Relaxed structures: Fm-3m CsF(100) on P63/mmc WSe2(0001)

5 cells of CsF(100) on 9 of WSe2(0001), with [001] along [1-100]; the film is strained by −0.2% and −4.0% in the plane and +1.2% along its normal. The learned potential PET-MAD placed the film on the substrate, for up to three pairs of terminations. DFT then relaxed up to 6 Å on each side of the interface, with the rest of the substrate held and the rest of the film rigid, and the same atoms of each slab alone.

The interface (35 Cs, 35 F, 72 Se and 36 W atoms), relaxed in r2SCAN+rVV10:
178
Lattice="0 5.7146 0 -14.8469 -2.8573 0 0 0 60.48" pbc="T T F"
Se -13.191 -1.912 7.806
Se -14.841 0.946 7.806
Se -11.541 0.946 7.806
Se -8.242 0.946 7.806
Se -4.942 0.946 7.806
Se -1.643 0.946 7.806
Se -9.892 3.803 7.806
Se -6.592 3.803 7.806
Se -3.293 3.803 7.806
W -14.843 -0.959 9.47
W -11.544 -0.959 9.47
W -8.245 -0.959 9.47
W -13.194 1.898 9.47
W -9.894 1.898 9.47
W -6.595 1.898 9.47
W -3.296 1.898 9.47
W -4.945 4.755 9.47
W -1.646 4.755 9.47
Se -13.193 -1.912 11.13
Se -14.843 0.945 11.13
Se -11.544 0.945 11.13
Se -8.245 0.945 11.13
Se -4.945 0.945 11.13
Se -1.646 0.945 11.13
Se -9.894 3.803 11.13
Se -6.595 3.802 11.13
Se -3.296 3.803 11.13
Se -11.548 -0.952 14.446
Se -8.248 -0.952 14.446
Se -4.949 -0.952 14.446
Se -13.197 1.905 14.446
Se -9.898 1.905 14.446
Se -6.599 1.905 14.446
Se -3.299 1.905 14.446
Se 0 1.905 14.446
Se -1.65 4.762 14.446
W -13.197 -1.905 16.112
W -9.898 -1.905 16.112
W -11.548 0.952 16.112
W -8.248 0.952 16.112
W -4.949 0.952 16.112
W -1.65 0.952 16.112
W -6.599 3.81 16.112
W -3.299 3.81 16.112
W 0 3.81 16.112
Se -11.548 -0.952 17.779
Se -8.248 -0.952 17.779
Se -4.949 -0.952 17.779
Se -13.197 1.905 17.779
Se -9.898 1.905 17.779
Se -6.599 1.905 17.779
Se -3.299 1.905 17.779
Se 0 1.905 17.779
Se -1.65 4.762 17.779
Se -13.197 -1.905 20.988
Se -9.898 -1.905 20.988
Se -11.548 0.952 20.988
Se -8.248 0.952 20.988
Se -4.949 0.952 20.988
Se -1.65 0.952 20.988
Se -6.599 3.81 20.988
Se -3.299 3.81 20.988
Se 0 3.81 20.988
W -11.548 -0.952 22.654
W -8.248 -0.952 22.654
W -4.949 -0.952 22.654
W -13.197 1.905 22.654
W -9.898 1.905 22.654
W -6.599 1.905 22.654
W -3.299 1.905 22.654
W 0 1.905 22.654
W -1.65 4.762 22.654
Se -13.197 -1.905 24.32
Se -9.898 -1.905 24.32
Se -11.548 0.952 24.32
Se -8.248 0.952 24.32
Se -4.949 0.952 24.32
Se -1.65 0.952 24.32
Se -6.599 3.81 24.32
Se -3.299 3.81 24.32
Se 0 3.81 24.32
Se -11.562 -0.948 27.628
Se -8.262 -0.947 27.626
Se -4.961 -0.948 27.628
Se -13.209 1.909 27.628
Se -9.911 1.91 27.626
Se -6.611 1.91 27.627
Se -3.314 1.909 27.627
Se -0.013 1.91 27.626
Se -1.662 4.768 27.627
W -13.213 -1.901 29.295
W -9.911 -1.9 29.294
W -11.559 0.957 29.295
W -8.261 0.959 29.293
W -4.963 0.957 29.295
W -1.664 0.959 29.293
W -6.613 3.814 29.294
W -3.31 3.813 29.294
W -0.013 3.815 29.294
Se -11.563 -0.954 30.958
Se -4.962 -0.954 30.956
Se -8.263 -0.941 30.956
Se -13.209 1.905 30.96
Se -9.907 1.911 30.961
Se -6.614 1.909 30.961
Se -3.313 1.907 30.961
Se -0.018 1.914 30.96
Se -1.66 4.773 30.958
Cs -14.039 -2.381 34.44
Cs -11.071 0.493 34.437
Cs -5.13 0.499 34.434
Cs -8.103 3.32 34.444
Cs -2.164 3.326 34.442
F -14.043 0.476 34.501
F -8.101 0.465 34.504
F -2.163 0.47 34.503
F -11.072 3.348 34.507
F -5.135 3.353 34.506
F -14.027 -2.39 37.44
Cs -14.024 0.468 37.447
F -11.055 0.48 37.436
Cs -8.086 0.466 37.448
F -5.117 0.476 37.436
F -8.088 3.323 37.44
Cs -5.119 3.333 37.448
F -2.148 3.321 37.439
Cs -2.15 0.465 37.45
Cs -11.058 3.337 37.451
Cs -14.023 -2.386 40.454
F -14.023 0.472 40.454
Cs -11.053 0.472 40.454
F -8.084 0.472 40.454
Cs -5.115 0.472 40.454
F -2.145 0.472 40.454
F -11.053 3.329 40.454
Cs -8.084 3.329 40.454
F -5.115 3.329 40.454
Cs -2.145 3.329 40.454
F -14.023 -2.386 43.465
Cs -14.023 0.472 43.465
F -11.053 0.472 43.465
Cs -8.084 0.472 43.465
F -5.115 0.472 43.465
Cs -2.145 0.472 43.465
Cs -11.053 3.329 43.465
F -8.084 3.329 43.465
Cs -5.115 3.329 43.465
F -2.145 3.329 43.465
Cs -14.023 -2.386 46.476
F -14.023 0.472 46.476
Cs -11.053 0.472 46.476
F -8.084 0.472 46.476
Cs -5.115 0.472 46.476
F -2.145 0.472 46.476
F -11.053 3.329 46.476
Cs -8.084 3.329 46.476
F -5.115 3.329 46.476
Cs -2.145 3.329 46.476
Cs -14.017 0.479 49.499
Cs -8.079 0.479 49.499
Cs -2.14 0.479 49.499
Cs -11.048 3.336 49.499
Cs -5.109 3.336 49.499
F -14.024 -2.375 49.592
F -11.055 0.482 49.592
F -5.116 0.482 49.592
F -8.086 3.34 49.592
F -2.147 3.34 49.592
F -14.028 0.475 52.433
F -8.09 0.475 52.433
F -2.151 0.475 52.433
F -11.059 3.333 52.433
F -5.12 3.333 52.433
Cs -14.024 -2.383 52.566
Cs -11.055 0.475 52.566
Cs -5.116 0.475 52.566
Cs -8.085 3.332 52.566
Cs -2.147 3.332 52.566

The strained slab of Fm-3m CsF(100) alone (35 Cs and 35 F atoms), relaxed in r2SCAN+rVV10:
70
Lattice="0 5.7146 0 -14.8469 -2.8573 0 0 0 32" pbc="T T F"
Cs -14.012 -2.378 6.895
Cs -11.043 0.473 6.897
Cs -5.105 0.472 6.904
Cs -8.073 3.333 6.889
Cs -2.136 3.33 6.886
F -14.014 0.48 7.032
F -8.078 0.477 7.027
F -2.137 0.472 7.031
F -11.045 3.33 7.035
F -5.106 3.33 7.034
F -14.027 -2.375 9.884
F -11.055 0.47 9.887
F -5.117 0.472 9.889
F -8.086 3.335 9.878
F -2.145 3.329 9.879
Cs -14.015 0.48 9.972
Cs -8.079 0.476 9.969
Cs -2.14 0.47 9.969
Cs -11.046 3.326 9.977
Cs -5.106 3.327 9.977
Cs -14.014 -2.389 13.001
F -14.014 0.468 13.001
Cs -11.044 0.468 13.001
F -8.075 0.468 13.001
Cs -5.105 0.468 13.001
F -2.136 0.468 13.001
F -11.044 3.325 13.001
Cs -8.075 3.325 13.001
F -5.105 3.325 13.001
Cs -2.136 3.325 13.001
F -14.014 -2.389 16.012
Cs -14.014 0.468 16.012
F -11.044 0.468 16.012
Cs -8.075 0.468 16.012
F -5.105 0.468 16.012
Cs -2.136 0.468 16.012
Cs -11.044 3.325 16.012
F -8.075 3.325 16.012
Cs -5.105 3.325 16.012
F -2.136 3.325 16.012
Cs -14.014 -2.389 19.024
F -14.014 0.468 19.024
Cs -11.044 0.468 19.024
F -8.075 0.468 19.024
Cs -5.105 0.468 19.024
F -2.136 0.468 19.024
F -11.044 3.325 19.024
Cs -8.075 3.325 19.024
F -5.105 3.325 19.024
Cs -2.136 3.325 19.024
Cs -14.008 0.475 22.046
Cs -8.069 0.475 22.046
Cs -2.13 0.475 22.046
Cs -11.039 3.333 22.046
Cs -5.1 3.332 22.046
F -14.015 -2.379 22.139
F -11.046 0.479 22.139
F -5.107 0.479 22.139
F -8.076 3.336 22.139
F -2.138 3.336 22.139
F -14.019 0.472 24.98
F -8.08 0.472 24.98
F -2.142 0.472 24.98
F -11.05 3.329 24.98
F -5.111 3.329 24.98
Cs -14.015 -2.386 25.114
Cs -11.045 0.471 25.114
Cs -5.107 0.471 25.114
Cs -8.076 3.328 25.114
Cs -2.137 3.328 25.114
